Relaxed structures: C2/c SrAl4O7(110) on Fd-3m Ge(111)

2 cells of SrAl4O7(110) on 6 of Ge(111), with [1-10] along [10-1]; the film is strained by +2.3% and −4.6% in the plane and +0.8% along its normal. The learned potential PET-MAD placed the film on the substrate, for up to three pairs of terminations. DFT then relaxed up to 6 Å on each side of the interface, with the rest of the substrate held and the rest of the film rigid, and the same atoms of each slab alone.

The interface (48 Al, 84 Ge, 6 H, 84 O and 12 Sr atoms), relaxed in r2SCAN+rVV10:
234
Lattice="-8.0016 0 0 2.0004 -10.3944 0 0 0 60.48" pbc="T T F"
H -3.99 -9.239 7.781
H 0.011 -9.239 7.781
H -5.991 -5.774 7.781
H -1.99 -5.774 7.781
H -3.99 -2.309 7.781
H 0.011 -2.309 7.781
Ge -3.992 -9.238 9.323
Ge 0.009 -9.238 9.323
Ge -5.992 -5.773 9.323
Ge -1.992 -5.773 9.323
Ge -3.992 -2.308 9.323
Ge 0.009 -2.308 9.323
Ge -5.993 -8.083 10.102
Ge -1.992 -8.083 10.102
Ge -3.993 -4.618 10.102
Ge 0.008 -4.618 10.102
Ge -5.993 -1.153 10.102
Ge -1.992 -1.153 10.102
Ge -5.994 -8.084 12.547
Ge -1.993 -8.084 12.547
Ge -3.993 -4.619 12.547
Ge 0.008 -4.619 12.547
Ge -5.994 -1.154 12.547
Ge -1.993 -1.154 12.547
Ge -3.994 -6.929 13.369
Ge 0.007 -6.929 13.369
Ge -5.994 -3.464 13.369
Ge -1.994 -3.464 13.369
Ge -7.995 0 13.369
Ge -3.994 0 13.369
Ge -4.001 -6.93 15.818
Ge 0 -6.93 15.818
Ge -6.001 -3.465 15.818
Ge -2 -3.465 15.818
Ge -4.001 0 15.818
Ge 0 0 15.818
Ge -4.001 -9.239 16.635
Ge 0 -9.239 16.635
Ge -6.001 -5.775 16.635
Ge -2 -5.775 16.635
Ge -4.001 -2.31 16.635
Ge 0 -2.31 16.635
Ge -4.001 -9.239 19.085
Ge 0 -9.239 19.085
Ge -6.001 -5.775 19.085
Ge -2 -5.775 19.085
Ge -4.001 -2.31 19.085
Ge 0 -2.31 19.085
Ge -6.001 -8.085 19.902
Ge -2 -8.085 19.902
Ge -4.001 -4.62 19.902
Ge 0 -4.62 19.902
Ge -6.001 -1.155 19.902
Ge -2 -1.155 19.902
Ge -6.001 -8.085 22.352
Ge -2 -8.085 22.352
Ge -4.001 -4.62 22.352
Ge 0 -4.62 22.352
Ge -6.001 -1.155 22.352
Ge -2 -1.155 22.352
Ge -4.001 -6.93 23.168
Ge 0 -6.93 23.168
Ge -6.001 -3.465 23.168
Ge -2 -3.465 23.168
Ge -4.001 0 23.168
Ge 0 0 23.168
Ge -5.992 -10.355 25.614
Ge -3.985 -6.934 25.646
Ge 0.033 -6.948 25.628
Ge -6.036 -3.518 25.62
Ge -2.03 -3.427 25.574
Ge -4.049 -0.002 25.665
Ge -1.959 -5.727 26.331
Ge -0.021 -2.29 26.316
Ge -4.06 -2.36 26.414
Ge -0.016 -9.25 26.456
Ge -4.032 -9.206 26.565
Ge -5.978 -5.822 26.569
Ge -1.816 -5.779 28.742
Ge 0.052 -2.161 28.697
Ge -0.112 -9.351 28.905
Ge -4.134 -2.312 28.854
Ge -3.964 -9.263 29.067
Ge -5.982 -5.915 29.171
Ge -3.828 -4.704 29.585
Ge 0.112 -4.405 29.61
Ge -2.043 -1.3 29.585
Ge -1.946 -8.001 29.758
Ge -6.076 -1.167 29.894
Ge -6.148 -8.382 29.979
O 0.226 -3.963 31.366
O -3.214 -5.177 31.589
Al -2.21 -6.676 31.81
Al -2.981 -1.175 31.8
O -2.163 -10.332 31.872
O 1.545 -8.595 31.866
O -3.82 -2.548 32.5
Sr -5.358 -6.542 32.709
O -3.207 -7.67 32.835
O -0.861 -6.097 32.872
Al -0.196 -4.443 32.947
Sr -6.073 -1.775 32.875
O -1.645 -0.779 32.947
Al -3.196 -4.056 33.002
Al -2.48 -9.233 33.137
Al 0.758 -9.462 33.21
O -0.819 -8.745 33.732
O -1.587 -3.579 33.654
O -6.777 -4.264 33.909
O -3.526 -10.123 34.205
O -4.136 -4.871 34.199
Al -0.583 -7.1 34.326
Al -1.437 -1.894 34.309
O 1.588 -9.492 34.749
O 1.089 -6.824 34.709
O 0.223 -1.803 34.746
Al -5.515 -4.365 35.092
Al -4.769 -9.575 35.241
O -2.55 -1.592 35.602
O -1.608 -6.715 35.65
O -5.37 -2.691 35.729
O -4.437 -7.888 35.768
Al -5.989 -7.094 36.147
Al -6.905 -1.896 36.208
Al -2.872 -7.5 36.538
Al -3.817 -2.297 36.539
O -5.58 -5.384 36.591
O -6.613 -0.215 36.708
Sr -0.042 -9.959 37.055
Sr -1.042 -4.761 37.055
O -2.311 -8.974 37.271
O -3.312 -3.776 37.271
O 1.261 -7.875 37.481
O 0.261 -2.678 37.481
Al -3.293 -10.297 37.854
O -3.229 -6.461 37.894
Al -4.293 -5.099 37.854
O -4.229 -1.264 37.894
O -0.357 -6.095 39.028
O -1.357 -0.897 39.028
Al 0.709 -7.454 39.066
Al -0.291 -2.257 39.066
O -3.844 -9.874 39.439
O -4.844 -4.676 39.439
O -0.27 -8.776 39.65
O -1.27 -3.579 39.65
Sr -2.541 -7.791 39.864
Sr -3.541 -2.594 39.864
O -6.052 -7.087 40.307
O -7.052 -1.889 40.307
Al 0.281 -10.251 40.375
Al -0.72 -5.053 40.375
Al -5.612 -5.414 40.791
Al -6.612 -0.216 40.791
O 1.835 -9.826 41.166
O 0.835 -4.629 41.166
O -1.938 -5.862 41.306
O -2.938 -0.665 41.306
Al -5.789 -8.162 41.703
Al -6.789 -2.965 41.703
O -4.068 -8.129 41.983
O -5.069 -2.932 41.983
O -4.768 -5.571 42.305
O -5.768 -0.374 42.305
Al -3.047 -5.546 42.583
Al -4.048 -0.349 42.583
O 1.105 -7.847 42.982
O 0.105 -2.65 42.982
O -1.667 -9.079 43.119
O -2.667 -3.882 43.119
Al -3.221 -8.296 43.495
Al -4.222 -3.099 43.495
Al -0.113 -8.657 43.911
Al -1.114 -3.46 43.911
O -2.784 -6.622 43.98
O -3.784 -1.425 43.98
Sr -6.293 -5.918 44.421
Sr -7.293 -0.721 44.421
O 0.439 -10.131 44.638
O -0.561 -4.933 44.638
O -3.99 -9.032 44.847
O -4.99 -3.835 44.847
Al -1.542 -6.257 45.22
Al -2.542 -1.059 45.22
O -0.478 -7.618 45.26
O -1.479 -2.421 45.26
Al -4.541 -8.611 46.432
O -5.607 -7.252 46.394
Al -5.542 -3.414 46.432
O -6.607 -2.054 46.394
O -2.093 -5.834 46.805
O -3.093 -0.636 46.805
O -5.521 -9.934 47.017
O -6.521 -4.736 47.017
Sr 0.21 -8.948 47.231
Sr -0.79 -3.751 47.231
O -3.304 -8.239 47.674
Al -5.953 -6.202 47.743
O -4.304 -3.042 47.674
Al -6.953 -1.004 47.743
Al -2.868 -6.566 48.152
Al -3.868 -1.369 48.152
O -4.408 -5.768 48.533
O -5.409 -0.571 48.533
O 0.837 -7.007 48.686
O -0.164 -1.81 48.686
Al -3.026 -9.303 49.09
Al -4.026 -4.106 49.09
O -1.284 -9.269 49.302
O -2.284 -4.071 49.302
O -2.012 -6.735 49.664
O -3.013 -1.538 49.664
Al -0.301 -6.71 49.931
Al -1.301 -1.513 49.931
O -4.192 -8.962 50.323
O -5.192 -3.765 50.323
O 1.074 -10.285 50.614
O 0.074 -5.088 50.614
Al -0.577 -9.549 50.894
Al -1.578 -4.351 50.894
Al -5.279 -9.891 51.312
O -0.045 -7.816 51.341
Al -6.279 -4.693 51.312
O -1.046 -2.619 51.341
Sr -3.271 -7.164 51.879
O -5.652 -6.204 51.875
Sr -4.271 -1.967 51.879
O -6.652 -1.007 51.875
O -1.595 -10.147 52.095
O -2.596 -4.95 52.095
Al 1.44 -7.579 52.181
Al 0.44 -2.382 52.181
O -5.608 -8.855 52.684
O -6.609 -3.658 52.684

The strained slab of C2/c SrAl4O7(110) alone (48 Al, 84 O and 12 Sr atoms), relaxed in r2SCAN+rVV10:
144
Lattice="-8.0016 0 0 2.0004 -10.3944 0 0 0 34.56" pbc="T T F"
O -2.231 -10.055 6.739
O -3.231 -4.858 6.739
O -6.259 -8.775 7.327
Al -2.299 -6.135 7.265
O -7.266 -3.57 7.324
Al -3.3 -0.939 7.266
Sr -5.576 -6.571 7.542
Sr -6.58 -1.368 7.541
O -3.204 -7.514 7.552
O -4.206 -2.317 7.552
Al -2.57 -9.023 8.111
O -0.803 -5.902 8.085
Al -3.572 -3.826 8.111
O -1.805 -0.705 8.087
Al 0.73 -9.369 8.533
Al -0.271 -4.17 8.532
O -0.92 -8.627 8.81
O -1.923 -3.43 8.812
O -3.657 -9.957 9.097
O -4.659 -4.761 9.096
Al -0.54 -7.004 9.495
Al -1.541 -1.808 9.496
O 1.172 -6.983 9.755
O 0.17 -1.786 9.756
O 1.436 -9.646 10.121
O 0.435 -4.449 10.119
Al -4.823 -9.613 10.332
Al -5.824 -4.416 10.332
O -1.684 -6.712 10.735
O -2.685 -1.515 10.736
O -4.439 -7.951 10.886
O -5.439 -2.754 10.886
Al -5.978 -7.152 11.271
Al -6.978 -1.955 11.271
Al -2.897 -7.517 11.683
O -5.546 -5.477 11.747
Al -3.898 -2.32 11.683
O -6.546 -0.28 11.747
Sr -0.058 -9.966 12.192
Sr -1.058 -4.769 12.192
O -2.328 -8.981 12.409
O -3.328 -3.784 12.409
O 1.245 -7.883 12.618
O 0.245 -2.686 12.618
Al -3.309 -10.304 12.991
O -3.245 -6.468 13.031
Al -4.309 -5.107 12.991
O -4.246 -1.271 13.031
Al 0.693 -7.461 14.203
O -0.373 -6.102 14.165
Al -0.307 -2.264 14.203
O -1.373 -0.905 14.165
O -3.86 -9.881 14.576
O -4.86 -4.684 14.576
O -0.286 -8.784 14.788
O -1.286 -3.587 14.788
Sr -2.557 -7.799 15.002
Sr -3.557 -2.602 15.002
O -6.068 -7.094 15.444
O -7.068 -1.897 15.444
Al 0.265 -10.258 15.513
Al -0.736 -5.061 15.513
Al -5.628 -5.421 15.928
Al -6.628 -0.224 15.928
O 1.819 -9.834 16.304
O 0.818 -4.637 16.304
O -1.954 -5.869 16.443
O -2.954 -0.672 16.443
Al -5.805 -8.17 16.84
Al -6.805 -2.973 16.84
O -4.084 -8.136 17.12
O -5.085 -2.939 17.12
O -4.784 -5.579 17.442
O -5.784 -0.381 17.442
Al -3.063 -5.554 17.721
Al -4.064 -0.357 17.721
O 1.089 -7.854 18.119
O 0.089 -2.657 18.119
O -1.683 -9.087 18.256
O -2.683 -3.889 18.256
Al -3.237 -8.303 18.632
Al -4.238 -3.106 18.632
Al -0.129 -8.665 19.048
Al -1.13 -3.468 19.048
O -2.8 -6.63 19.117
O -3.8 -1.432 19.117
Sr -6.309 -5.926 19.558
Sr -7.309 -0.729 19.558
O 0.423 -10.138 19.775
O -0.577 -4.941 19.775
O -4.006 -9.04 19.985
O -5.006 -3.843 19.985
O -0.495 -7.625 20.397
Al -1.558 -6.264 20.357
O -1.495 -2.428 20.397
Al -2.558 -1.067 20.357
O -5.623 -7.259 21.531
O -6.624 -2.062 21.531
Al -4.558 -8.618 21.569
Al -5.558 -3.421 21.569
O -2.109 -5.841 21.942
O -3.109 -0.644 21.942
O -5.537 -9.941 22.154
O -6.537 -4.744 22.154
Sr 0.194 -8.956 22.368
Sr -0.806 -3.759 22.368
O -3.32 -8.247 22.811
O -4.32 -3.05 22.811
Al -5.969 -6.209 22.881
Al -6.969 -1.012 22.881
Al -2.884 -6.574 23.29
Al -3.884 -1.377 23.29
O -4.424 -5.776 23.67
O -5.425 -0.579 23.67
O 0.821 -7.014 23.824
O -0.18 -1.817 23.824
Al -3.042 -9.311 24.227
Al -4.042 -4.114 24.227
O -1.3 -9.276 24.439
O -2.3 -4.079 24.439
O -2.028 -6.743 24.801
O -3.029 -1.546 24.801
Al -0.317 -6.718 25.068
Al -1.317 -1.521 25.068
O -4.208 -8.97 25.46
O -5.208 -3.772 25.46
O 1.058 -10.293 25.751
O 0.058 -5.096 25.751
Al -0.594 -9.556 26.031
Al -1.594 -4.359 26.031
Al -5.295 -9.898 26.45
Al -6.295 -4.701 26.45
O -0.061 -7.824 26.478
O -1.062 -2.627 26.478
Sr -3.287 -7.171 27.016
O -5.668 -6.212 27.012
Sr -4.287 -1.974 27.016
O -6.668 -1.014 27.012
O -1.611 -10.155 27.232
O -2.612 -4.958 27.232
Al 1.424 -7.587 27.319
Al 0.424 -2.39 27.319
O -5.625 -8.863 27.821
O -6.625 -3.665 27.821
